Relaxed crystal structures

AgRhTe4 (P2/m), relaxed in r2SCAN+rVV10:
{"group": "P2/m", "cell": {"a": 5.234, "b": 4.07, "c": 7.402, "beta": 88.95}, "sites": [["Ag", "1a", 0, 0, 0], ["Rh", "1f", 0, 0.5, 0.5], ["Te", "2m", 0.2811, 0, 0.6201], ["Te", "2n", 0.2376, 0.5, 0.1808]]}

CuPdTe4 (P2/m), relaxed in r2SCAN+rVV10:
{"group": "P2/m", "cell": {"a": 5.132, "b": 4.002, "c": 7.067, "beta": 91.73}, "sites": [["Cu", "1a", 0, 0, 0], ["Pd", "1f", 0, 0.5, 0.5], ["Te", "2m", 0.2665, 0, 0.6919], ["Te", "2n", 0.2732, 0.5, 0.1886]]}

CuRhTe4 (P2/m), relaxed in r2SCAN+rVV10:
{"group": "P2/m", "cell": {"a": 5.32, "b": 3.964, "c": 7.081, "beta": 89.3}, "sites": [["Cu", "1a", 0, 0, 0], ["Rh", "1f", 0, 0.5, 0.5], ["Te", "2m", 0.2847, 0, 0.6276], ["Te", "2n", 0.2204, 0.5, 0.1629]]}

AuRhTe4 (P2/m), relaxed in r2SCAN+rVV10:
{"group": "P2/m", "cell": {"a": 5.296, "b": 4.031, "c": 7.445, "beta": 90.75}, "sites": [["Au", "1a", 0, 0, 0], ["Rh", "1f", 0, 0.5, 0.5], ["Te", "2m", 0.2846, 0, 0.3817], ["Te", "2n", 0.2257, 0.5, 0.8205]]}

AuIrTe4 (P2/m), relaxed in r2SCANh:
{"group": "P2/m", "cell": {"a": 5.389, "b": 4.019, "c": 7.604, "beta": 90.83}, "sites": [["Au", "1a", 0, 0, 0], ["Ir", "1f", 0, 0.5, 0.5], ["Te", "2m", 0.2845, 0, 0.3883], ["Te", "2n", 0.2089, 0.5, 0.8187]]}
